Relaxed structures from a DFT study of Bi on Si's site at the intrinsic stacking fault on (111) in Si (Fd-3m)

They can include metastable forms, forms that only their symmetry keeps from distorting, and reference structures, such as a clean host or a free molecule. Many lattices were held, and may come from another functional. Learned potentials proposed many of the starting structures, and made any amorphous part.

A periodic cell with the fault and a point defect at one site (1 Bi and 191 Si atoms), relaxed in r2SCAN:
192
Lattice="11.54 -6.6626 0 0 13.3252 0 0 0 25.1684" pbc="T T T"
Si 5.773 -3.332 2.331
Si 9.58 -3.283 2.326
Bi 0 0.001 2.336
Si 3.906 0.008 2.326
Si 7.693 0.001 2.328
Si 5.767 3.33 2.331
Si 9.593 3.276 2.326
Si 1.96 3.38 2.326
Si 0 6.667 2.331
Si 3.847 6.663 2.328
Si 7.633 6.671 2.326
Si 1.946 9.939 2.326
Si 7.691 -4.44 3.128
Si 5.799 -1.12 3.126
Si 9.61 -1.079 3.126
Si 3.848 2.223 3.128
Si 7.67 2.201 3.126
Si 5.74 5.543 3.126
Si 1.929 5.583 3.126
Si 0 8.882 3.128
Si 3.87 8.864 3.126
Si 2.146 -1.238 3.211
Si 0 2.479 3.211
Si 9.394 5.424 3.211
Si 7.687 -4.437 5.482
Si 1.947 -1.123 5.535
Si 5.773 -1.11 5.482
Si 9.615 -1.106 5.482
Si 0 2.25 5.535
Si 3.853 2.226 5.482
Si 7.691 2.219 5.482
Si 9.593 5.54 5.535
Si 1.925 5.557 5.482
Si 5.766 5.553 5.482
Si 0 8.877 5.483
Si 3.849 8.882 5.482
Si 9.609 -5.546 6.266
Si 3.87 -2.233 6.294
Si 7.694 -2.217 6.268
Si 1.931 1.116 6.267
Si 5.771 1.11 6.268
Si 9.614 1.111 6.268
Si 3.845 4.445 6.268
Si 7.67 4.429 6.294
Si 0 4.47 6.294
Si 1.926 7.774 6.268
Si 5.768 7.772 6.268
Si 0 11.097 6.267
Si 9.616 -5.55 8.621
Si 3.858 -2.226 8.64
Si 7.695 -2.219 8.622
Si 1.924 1.113 8.621
Si 5.77 1.111 8.622
Si 9.616 1.113 8.622
Si 3.845 4.444 8.622
Si 7.682 4.437 8.64
Si 0 4.456 8.64
Si 1.924 7.776 8.622
Si 5.77 7.774 8.622
Si 0 11.105 8.621
Si 5.779 -3.335 9.418
Si 9.617 -3.328 9.409
Si 0 0.002 9.404
Si 3.848 0.001 9.409
Si 7.693 0.002 9.408
Si 1.923 3.335 9.409
Si 5.761 3.328 9.418
Si 9.615 3.332 9.409
Si 0 6.675 9.418
Si 3.847 6.664 9.408
Si 7.692 6.664 9.409
Si 1.925 9.995 9.409
Si 5.773 -3.331 11.785
Si 9.616 -3.33 11.779
Si 0 0.002 11.776
Si 3.847 0.002 11.779
Si 7.693 0.002 11.778
Si 1.924 3.333 11.779
Si 5.767 3.331 11.785
Si 9.618 3.333 11.779
Si 0 6.668 11.785
Si 3.847 6.664 11.778
Si 7.694 6.665 11.779
Si 1.923 9.995 11.779
Si 9.618 -5.551 12.568
Si 3.847 -2.219 12.565
Si 7.695 -2.218 12.57
Si 1.923 1.112 12.567
Si 5.77 1.11 12.57
Si 9.615 1.113 12.57
Si 0 4.443 12.565
Si 3.845 4.444 12.57
Si 7.694 4.444 12.565
Si 1.925 7.776 12.57
Si 5.77 7.773 12.57
Si 0 11.107 12.567
Si 9.617 -5.551 14.938
Si 3.846 -2.219 14.935
Si 7.694 -2.219 14.939
Si 1.923 1.112 14.938
Si 5.771 1.111 14.939
Si 9.616 1.112 14.939
Si 0 4.441 14.935
Si 3.847 4.444 14.939
Si 7.695 4.444 14.935
Si 1.924 7.774 14.939
Si 5.77 7.774 14.939
Si 0 11.106 14.938
Si 5.768 -3.329 15.72
Si 9.617 -3.33 15.723
Si 0 0.001 15.726
Si 3.847 0.001 15.723
Si 7.693 0.001 15.726
Si 1.923 3.333 15.723
Si 5.773 3.334 15.72
Si 9.617 3.333 15.723
Si 0 6.661 15.72
Si 3.847 6.664 15.726
Si 7.694 6.664 15.723
Si 1.924 9.995 15.723
Si 5.765 -3.327 18.071
Si 9.616 -3.33 18.075
Si 0 0.001 18.079
Si 3.848 0.001 18.075
Si 7.693 0.001 18.078
Si 1.924 3.333 18.075
Si 5.776 3.335 18.071
Si 9.617 3.331 18.075
Si 0 6.657 18.071
Si 3.847 6.663 18.078
Si 7.693 6.664 18.075
Si 1.924 9.994 18.075
Si 7.687 -4.437 18.846
Si 3.853 2.225 18.846
Si 0 8.877 18.846
Si 1.925 -1.111 18.857
Si 5.77 -1.109 18.859
Si 9.617 -1.11 18.86
Si 0 2.223 18.857
Si 7.694 2.222 18.859
Si 1.924 5.552 18.859
Si 5.771 5.553 18.859
Si 9.615 5.552 18.857
Si 3.846 8.884 18.859
Si 7.678 -4.433 21.195
Si 1.927 -1.112 21.212
Si 5.77 -1.109 21.214
Si 9.616 -1.11 21.214
Si 0 2.225 21.212
Si 3.861 2.23 21.195
Si 7.694 2.221 21.214
Si 1.924 5.553 21.214
Si 5.77 5.553 21.214
Si 9.613 5.551 21.212
Si 0 8.867 21.195
Si 3.846 8.883 21.214
Si 9.601 -5.542 21.966
Si 3.849 -2.222 21.998
Si 7.692 -2.219 21.997
Si 1.939 1.12 21.966
Si 5.772 1.111 21.997
Si 9.616 1.109 21.997
Si 0 4.445 21.998
Si 3.848 4.443 21.997
Si 7.691 4.441 21.998
Si 1.924 7.772 21.997
Si 5.768 7.774 21.997
Si 0 11.086 21.966
Si 9.577 -5.529 24.313
Si 1.963 1.134 24.313
Si 0 11.059 24.313
Si 3.854 -2.225 24.353
Si 7.692 -2.219 24.353
Si 5.772 1.111 24.353
Si 9.615 1.109 24.353
Si 3.847 4.444 24.353
Si 7.686 4.438 24.353
Si 0 4.451 24.353
Si 1.924 7.772 24.353
Si 5.768 7.773 24.353
Si 0 0.001 24.873
Si 5.775 -3.334 25.144
Si 9.619 -3.322 25.138
Si 3.853 -0.006 25.138
Si 7.693 0 25.141
Si 1.92 3.341 25.138
Si 5.764 3.328 25.144
Si 9.608 3.33 25.138
Si 0 6.67 25.144
Si 3.846 6.663 25.141
Si 7.687 6.656 25.138
Si 1.932 9.992 25.138

A periodic cell with the fault and a point defect at one site (1 Bi and 191 Si atoms), relaxed in r2SCAN:
192
Lattice="11.54 -6.6626 0 0 13.3252 0 0 0 25.1684" pbc="T T T"
Si 5.765 -3.328 2.338
Si 9.608 -3.329 2.342
Si 3.853 0.007 2.343
Si 7.694 0 2.34
Si 1.933 3.334 2.343
Si 5.775 3.335 2.338
Si 9.62 3.323 2.343
Si 0.001 6.658 2.338
Si 3.847 6.664 2.34
Si 7.688 6.67 2.342
Si 1.921 9.986 2.343
Si 0 0.001 2.607
Si 7.687 -4.437 3.129
Si 5.772 -1.11 3.127
Si 9.616 -1.108 3.127
Si 3.854 2.225 3.129
Si 7.693 2.22 3.127
Si 1.925 5.555 3.127
Si 5.769 5.553 3.127
Si 0.001 8.877 3.129
Si 3.848 8.883 3.127
Si 1.963 -1.132 3.167
Si 0 2.267 3.167
Si 9.578 5.53 3.167
Si 7.691 -4.44 5.484
Si 1.939 -1.119 5.514
Si 5.772 -1.11 5.484
Si 9.616 -1.109 5.483
Si 0 2.239 5.514
Si 3.849 2.222 5.484
Si 7.692 2.22 5.483
Si 9.601 5.544 5.514
Si 1.924 5.554 5.483
Si 5.769 5.552 5.483
Si 0 8.881 5.484
Si 3.848 8.883 5.484
Si 9.613 -5.55 6.269
Si 3.861 -2.229 6.284
Si 7.694 -2.22 6.265
Si 1.926 1.113 6.269
Si 5.77 1.111 6.265
Si 9.616 1.111 6.265
Si 3.847 4.443 6.265
Si 7.679 4.434 6.283
Si 0 4.459 6.283
Si 1.924 7.773 6.265
Si 5.77 7.773 6.265
Si 0 11.101 6.269
Si 9.615 -5.551 8.621
Si 3.853 -2.225 8.631
Si 7.693 -2.22 8.619
Si 1.924 1.111 8.621
Si 5.769 1.11 8.618
Si 9.616 1.111 8.618
Si -0.001 4.45 8.631
Si 3.846 4.442 8.618
Si 7.686 4.438 8.631
Si 1.923 7.774 8.618
Si 5.77 7.773 8.619
Si 0 11.103 8.621
Si 5.775 -3.334 9.411
Si 9.616 -3.33 9.406
Si 0 0 9.404
Si 3.848 0 9.406
Si 7.693 0 9.405
Si 1.923 3.333 9.406
Si 5.764 3.329 9.411
Si 9.615 3.331 9.406
Si 0 6.669 9.411
Si 3.846 6.663 9.405
Si 7.692 6.663 9.406
Si 1.924 9.993 9.406
Si 5.772 -3.332 11.78
Si 9.615 -3.331 11.776
Si -0.001 0.001 11.775
Si 3.846 0.002 11.776
Si 7.693 0 11.775
Si 1.923 3.332 11.776
Si 5.767 3.33 11.779
Si 9.617 3.331 11.776
Si -0.001 6.666 11.779
Si 3.846 6.663 11.775
Si 7.692 6.664 11.776
Si 1.922 9.994 11.776
Si 9.616 -5.552 12.566
Si 3.846 -2.22 12.561
Si 7.694 -2.219 12.567
Si 1.922 1.111 12.565
Si 5.77 1.11 12.567
Si 9.615 1.112 12.566
Si -0.001 4.442 12.561
Si 3.845 4.443 12.566
Si 7.693 4.442 12.561
Si 1.924 7.774 12.566
Si 5.769 7.772 12.567
Si -0.001 11.105 12.565
Si 9.616 -5.551 14.937
Si 3.844 -2.218 14.93
Si 7.692 -2.22 14.937
Si 1.923 1.111 14.936
Si 5.77 1.111 14.936
Si 9.616 1.111 14.936
Si -0.001 4.44 14.93
Si 3.846 4.443 14.936
Si 7.695 4.444 14.93
Si 1.923 7.774 14.936
Si 5.769 7.774 14.936
Si -0.001 11.106 14.936
Si 5.765 -3.328 15.715
Si 9.617 -3.33 15.72
Si -0.001 0.001 15.723
Si 3.846 0 15.72
Si 7.693 0.001 15.722
Si 1.922 3.333 15.72
Si 5.774 3.335 15.715
Si 9.615 3.333 15.72
Si -0.001 6.659 15.715
Si 3.846 6.663 15.722
Si 7.693 6.663 15.721
Si 1.923 9.995 15.72
Si 5.761 -3.325 18.064
Si 9.615 -3.33 18.073
Si -0.001 0.001 18.078
Si 3.848 0.002 18.072
Si 7.693 0.001 18.075
Si 1.925 3.333 18.072
Si 5.779 3.337 18.064
Si 9.617 3.331 18.072
Si 0 6.653 18.064
Si 3.847 6.664 18.075
Si 7.692 6.665 18.073
Si 1.923 9.994 18.072
Si 7.682 -4.434 18.837
Si 3.858 2.228 18.837
Si 0 8.871 18.837
Si 1.923 -1.109 18.856
Si 5.769 -1.108 18.856
Si 9.616 -1.11 18.856
Si 0 2.223 18.856
Si 7.695 2.221 18.856
Si 1.924 5.552 18.856
Si 5.771 5.554 18.856
Si 9.616 5.553 18.856
Si 3.845 8.884 18.856
Si 7.671 -4.427 21.186
Si 1.93 -1.114 21.212
Si 5.77 -1.107 21.211
Si 9.615 -1.111 21.211
Si 0 2.23 21.212
Si 3.87 2.235 21.185
Si 7.696 2.22 21.211
Si 9.61 5.549 21.212
Si 1.927 5.552 21.211
Si 5.77 5.556 21.211
Si 0 8.858 21.185
Si 3.845 8.883 21.211
Si 9.593 -5.537 21.946
Si 1.947 1.125 21.945
Si 0 11.077 21.945
Si 3.852 -2.223 21.998
Si 7.69 -2.217 21.998
Si 5.774 1.112 21.998
Si 9.616 1.107 21.998
Si 0.001 4.449 21.998
Si 3.85 4.446 21.998
Si 7.688 4.439 21.998
Si 1.925 7.77 21.998
Si 5.766 7.775 21.998
Si 9.394 -5.423 24.27
Si 2.147 1.24 24.269
Si 0.001 10.848 24.269
Si 3.849 -2.221 24.353
Si 7.67 -2.2 24.354
Si 5.799 1.122 24.354
Si 9.612 1.081 24.354
Si 0 4.445 24.353
Si 7.692 4.442 24.353
Si 3.871 4.462 24.354
Si 1.929 7.744 24.354
Si 5.741 7.785 24.355
Bi 0.001 0.001 25.144
Si 5.767 -3.328 25.151
Si 9.594 -3.275 25.155
Si 3.907 -0.007 25.155
Si 7.694 0.001 25.152
Si 5.774 3.334 25.151
Si 9.58 3.285 25.155
Si 1.947 3.388 25.155
Si 0.001 6.66 25.151
Si 3.847 6.663 25.152
Si 7.634 6.656 25.155
Si 1.96 9.947 25.155
